Relaxed structures: P63/mmc Nb2AlC(0001) on P3121 GaPO4(0001)

9 cells of Nb2AlC(0001) on 4 of GaPO4(0001), with [1-210] along [2-1-10]; the film is strained by +4.2% and +4.2% in the plane and −4.0% along its normal. The learned potential PET-MAD placed the film on the substrate, for up to three pairs of terminations. DFT then relaxed up to 6 Å on each side of the interface, with the rest of the substrate held and the rest of the film rigid, and the same atoms of each slab alone.

The interface (18 Al, 18 C, 24 Ga, 36 Nb, 96 O and 24 P atoms), relaxed in r2SCAN+rVV10:
216
Lattice="-4.8423 8.3872 0 -4.8423 -8.3872 0 0 0 48" pbc="T T F"
O -3.885 -2.095 6.946
O -1.464 2.099 6.946
O -6.316 2.332 7.199
O -3.895 6.525 7.199
O -4.115 -6.561 8.229
P -5.679 -6.438 8.245
O -1.693 -2.368 8.229
P -3.258 -2.245 8.245
Ga -7.645 3.088 8.214
Ga -5.223 7.281 8.214
O -6.507 -2.677 8.314
O -4.086 1.517 8.314
P -7.957 -2.513 8.405
P -5.536 1.681 8.405
O -3.637 -3.768 8.886
O -6.322 0.438 8.871
O -1.215 0.425 8.886
O -3.901 4.631 8.871
O -6.059 -5.518 9.431
O -3.638 -1.324 9.431
O -8.521 -1.362 9.507
O -6.099 2.831 9.507
Ga -5.096 -4.139 10.125
Ga -2.675 0.055 10.125
Ga -7.442 -0.014 10.215
Ga -5.021 4.179 10.215
O -6.072 -2.844 10.899
O -8.468 1.325 10.898
O -3.651 1.35 10.899
O -6.047 5.518 10.898
O -4.105 -4.752 11.603
O -1.684 -0.558 11.603
O -6.518 -0.537 11.697
O -4.097 3.657 11.697
P -3.514 -6.086 12.086
P -5.935 -1.893 12.086
P -1.093 -1.892 12.086
P -3.514 2.301 12.086
O -4.468 -1.696 12.478
O -6.889 2.497 12.478
O -2.047 2.497 12.478
O -4.468 6.691 12.478
O -4.245 -6.685 13.291
O -6.666 -2.492 13.291
O -1.823 -2.492 13.291
O -4.245 1.702 13.291
Ga -3.517 -2.295 13.924
Ga -5.938 1.898 13.924
Ga -1.096 1.898 13.924
Ga -3.517 6.092 13.924
O -4.194 -3.86 14.557
O -6.615 0.333 14.557
O -1.773 0.333 14.557
O -4.194 4.527 14.557
O -5.982 -5.366 15.37
O -8.403 -1.172 15.37
O -3.561 -1.172 15.37
O -5.982 3.021 15.37
P -5.078 -4.194 15.763
P -7.499 0 15.763
P -2.657 0 15.763
P -5.078 4.194 15.763
O -5.982 -3.021 16.156
O -8.403 1.172 16.156
O -3.561 1.172 16.156
O -5.982 5.366 16.156
O -4.194 -4.527 16.969
O -6.615 -0.333 16.969
O -1.773 -0.333 16.969
O -4.194 3.86 16.969
Ga -3.517 -6.092 17.602
Ga -5.938 -1.898 17.602
Ga -1.096 -1.898 17.602
Ga -3.517 2.295 17.602
O -4.245 -1.702 18.235
O -6.666 2.492 18.235
O -1.823 2.492 18.235
O -4.245 6.685 18.235
O -4.468 -6.691 19.048
O -6.889 -2.497 19.048
O -2.047 -2.497 19.048
O -4.468 1.696 19.048
P -3.514 -2.301 19.44
P -5.935 1.893 19.44
P -1.093 1.892 19.44
P -3.514 6.086 19.44
O -4.077 -3.67 19.833
O -6.498 0.524 19.833
O -1.656 0.524 19.833
O -4.077 4.718 19.833
O -6.089 -5.562 20.646
O -8.51 -1.369 20.646
O -3.668 -1.369 20.646
O -6.089 2.825 20.646
Ga -5.072 -4.194 21.279
Ga -7.493 0 21.279
Ga -2.65 0 21.279
Ga -5.072 4.194 21.279
O -6.089 -2.825 21.912
O -8.51 1.369 21.912
O -3.668 1.369 21.912
O -6.089 5.562 21.912
O -4.077 -4.718 22.725
O -6.499 -0.524 22.725
O -1.656 -0.524 22.725
O -4.077 3.67 22.725
P -3.522 -6.088 23.116
P -5.993 -1.915 23.143
P -3.592 2.274 23.149
P -5.929 6.489 23.128
O -6.904 2.54 23.497
O -4.528 -1.792 23.615
O -2.142 2.411 23.641
O -4.475 6.699 23.571
O -4.274 -6.682 24.292
O -1.821 -2.555 24.302
O -6.787 -2.499 24.308
O -4.425 1.669 24.28
Ga -3.515 -2.561 24.912
Ga -1.113 1.703 24.956
Ga -6.05 2.017 25.016
Ga -8.403 -2.188 25.093
O -1.188 -0.085 25.519
O -7.068 0.632 25.607
O -4.282 4.646 25.704
O -3.68 -4.154 25.803
O -5.795 -5.422 26.334
O -3.4 -1.223 26.26
O -2.956 1.227 26.509
O -6.033 3.08 26.486
P -2.285 -0.165 26.599
O -8.156 -1.277 26.675
P -4.838 -4.308 26.826
O -5.569 -2.96 26.82
P -5.043 4.164 26.947
P -7.394 0.032 26.977
O -6.019 -0.185 27.661
O -5.751 5.247 27.734
Ga -4.701 -1.569 27.917
O -4.013 3.503 27.901
O -1.719 -0.449 27.976
O -8.225 0.882 27.953
Ga -2.48 2.286 28.009
O -4.32 -4.673 28.257
Nb -7.517 2.673 29.829
Nb -2.643 -0.06 29.931
Nb -9.045 -0.039 29.879
Nb -5.897 5.467 29.877
Nb -5.795 -5.568 29.987
Nb -4.245 -2.991 30.018
Nb -7.361 -2.862 29.994
Nb -5.816 -0.072 29.956
Nb -4.261 2.703 30.005
C -2.603 -1.966 31.025
C -7.477 0.851 31.015
C -0.988 0.858 30.997
C -5.906 3.665 31.025
C -4.263 6.449 30.966
C -5.829 -1.932 31.121
C -4.231 0.846 31.105
C -2.634 3.648 31.079
C -4.135 -4.808 31.166
Nb -0.998 -1.025 32.225
Nb -5.865 1.792 32.25
Nb -4.247 4.604 32.248
Nb -4.225 -6.641 32.255
Nb -5.832 -3.825 32.298
Nb -2.595 -3.814 32.276
Nb -7.494 -1.011 32.254
Nb -4.226 -1.009 32.272
Nb -2.615 1.763 32.267
Al -5.845 -5.686 34.452
Al -7.46 -2.89 34.452
Al -4.231 -2.89 34.452
Al -9.074 -0.095 34.452
Al -5.845 -0.095 34.452
Al -2.617 -0.095 34.452
Al -7.46 2.701 34.452
Al -4.231 2.701 34.452
Al -5.845 5.497 34.452
Nb -4.232 -6.619 36.604
Nb -5.846 -3.823 36.604
Nb -2.618 -3.823 36.604
Nb -7.46 -1.028 36.604
Nb -4.232 -1.028 36.604
Nb -1.004 -1.028 36.604
Nb -5.846 1.768 36.604
Nb -2.618 1.768 36.604
Nb -4.232 4.564 36.604
C -4.232 -4.755 37.787
C -5.847 -1.959 37.787
C -2.618 -1.959 37.787
C -7.461 0.837 37.787
C -4.232 0.837 37.787
C -1.004 0.837 37.787
C -5.847 3.632 37.787
C -2.618 3.632 37.787
C -4.232 6.428 37.787
Nb -5.845 -5.689 38.975
Nb -7.459 -2.893 38.975
Nb -4.231 -2.893 38.975
Nb -9.073 -0.097 38.975
Nb -5.845 -0.097 38.975
Nb -2.616 -0.097 38.975
Nb -7.459 2.698 38.975
Nb -4.231 2.698 38.975
Nb -5.845 5.494 38.975
Al -4.225 -6.612 41.12
Al -5.839 -3.816 41.12
Al -2.611 -3.816 41.12
Al -7.453 -1.02 41.12
Al -4.225 -1.02 41.12
Al -0.996 -1.02 41.12
Al -5.839 1.775 41.12
Al -2.611 1.775 41.12
Al -4.225 4.571 41.12

The strained slab of P63/mmc Nb2AlC(0001) alone (18 Al, 18 C and 36 Nb atoms), relaxed in r2SCAN+rVV10:
72
Lattice="-4.8423 8.3872 0 -4.8423 -8.3872 0 0 0 25.6" pbc="T T F"
Nb -5.814 -5.754 7.2
Nb -7.428 -2.958 7.2
Nb -4.2 -2.958 7.2
Nb -9.042 -0.162 7.2
Nb -5.814 -0.162 7.2
Nb -2.586 -0.162 7.2
Nb -7.428 2.633 7.2
Nb -4.2 2.633 7.2
Nb -5.814 5.429 7.2
C -4.2 -4.819 8.281
C -5.814 -2.023 8.281
C -2.586 -2.023 8.281
C -7.428 0.773 8.281
C -4.2 0.773 8.281
C -0.972 0.773 8.281
C -5.814 3.568 8.281
C -2.586 3.568 8.281
C -4.2 6.364 8.281
Nb -4.2 -6.681 9.496
Nb -5.814 -3.886 9.496
Nb -2.586 -3.886 9.496
Nb -7.428 -1.09 9.496
Nb -4.2 -1.09 9.496
Nb -0.972 -1.09 9.496
Nb -5.814 1.706 9.496
Nb -2.586 1.706 9.496
Nb -4.2 4.501 9.496
Al -5.814 -5.753 11.695
Al -7.428 -2.957 11.695
Al -4.2 -2.957 11.695
Al -9.043 -0.162 11.695
Al -5.814 -0.161 11.695
Al -2.586 -0.162 11.695
Al -7.428 2.634 11.695
Al -4.2 2.634 11.695
Al -5.814 5.43 11.695
Nb -4.201 -6.686 13.847
Nb -5.815 -3.89 13.847
Nb -2.587 -3.89 13.847
Nb -7.429 -1.094 13.847
Nb -4.201 -1.095 13.847
Nb -0.973 -1.094 13.847
Nb -5.815 1.701 13.847
Nb -2.587 1.701 13.847
Nb -4.201 4.497 13.847
C -4.202 -4.821 15.03
C -5.816 -2.026 15.03
C -2.587 -2.026 15.03
C -7.43 0.77 15.03
C -4.202 0.77 15.03
C -0.973 0.77 15.03
C -5.816 3.566 15.03
C -2.587 3.566 15.03
C -4.202 6.361 15.03
Nb -5.814 -5.756 16.218
Nb -7.428 -2.96 16.218
Nb -4.199 -2.96 16.218
Nb -9.042 -0.164 16.218
Nb -5.814 -0.164 16.218
Nb -2.585 -0.164 16.218
Nb -7.428 2.632 16.218
Nb -4.199 2.632 16.218
Nb -5.814 5.427 16.218
Al -4.194 -6.679 18.363
Al -5.808 -3.883 18.363
Al -2.579 -3.883 18.363
Al -7.422 -1.087 18.363
Al -4.194 -1.087 18.363
Al -0.965 -1.087 18.363
Al -5.808 1.708 18.363
Al -2.579 1.708 18.363
Al -4.194 4.504 18.363

The strained slab of P63/mmc Nb2AlC(0001) alone (18 Al, 18 C and 36 Nb atoms), relaxed in r2SCAN+rVV10:
72
Lattice="-4.8423 8.3872 0 -4.8423 -8.3872 0 0 0 25.6" pbc="T T F"
Al -5.338 -3.755 7.229
Al -6.955 -0.956 7.228
Al -3.726 -0.958 7.229
Al -8.567 1.839 7.229
Al -5.341 1.839 7.229
Al -2.113 1.837 7.229
Al -6.955 4.631 7.227
Al -3.728 4.632 7.228
Al -5.341 7.431 7.229
Nb -5.342 -5.632 9.373
Nb -6.956 -2.836 9.372
Nb -3.727 -2.836 9.373
Nb -8.57 -0.04 9.373
Nb -5.342 -0.04 9.373
Nb -2.114 -0.04 9.373
Nb -6.956 2.755 9.374
Nb -3.728 2.755 9.373
Nb -5.342 5.551 9.372
C -5.342 -7.492 10.564
C -6.956 -4.696 10.563
C -3.728 -4.696 10.564
C -8.57 -1.901 10.563
C -5.342 -1.901 10.563
C -2.114 -1.901 10.564
C -6.956 0.895 10.564
C -3.728 0.895 10.564
C -5.342 3.691 10.564
Nb -5.342 -3.763 11.75
Nb -6.956 -0.968 11.75
Nb -3.728 -0.968 11.75
Nb -8.57 1.828 11.751
Nb -5.342 1.828 11.751
Nb -2.114 1.828 11.75
Nb -6.956 4.624 11.751
Nb -3.728 4.624 11.75
Nb -5.342 7.419 11.75
Al -5.346 -5.629 13.911
Al -6.96 -2.833 13.911
Al -3.732 -2.833 13.911
Al -8.574 -0.038 13.911
Al -5.346 -0.038 13.911
Al -2.118 -0.038 13.911
Al -6.96 2.758 13.911
Al -3.732 2.758 13.911
Al -5.346 5.554 13.911
Nb -5.34 -3.766 16.086
Nb -6.955 -0.971 16.086
Nb -3.726 -0.971 16.086
Nb -8.569 1.825 16.086
Nb -5.34 1.825 16.086
Nb -2.112 1.825 16.086
Nb -6.955 4.621 16.086
Nb -3.726 4.621 16.086
Nb -5.34 7.417 16.086
C -5.342 -7.494 17.231
C -6.956 -4.698 17.231
C -3.728 -4.698 17.231
C -8.57 -1.903 17.231
C -5.342 -1.903 17.231
C -2.114 -1.903 17.231
C -6.956 0.893 17.231
C -3.728 0.893 17.231
C -5.342 3.689 17.231
Nb -5.342 -5.631 18.368
Nb -6.956 -2.835 18.368
Nb -3.727 -2.835 18.368
Nb -8.57 -0.04 18.368
Nb -5.342 -0.04 18.368
Nb -2.113 -0.039 18.368
Nb -6.956 2.756 18.368
Nb -3.727 2.756 18.368
Nb -5.342 5.552 18.368
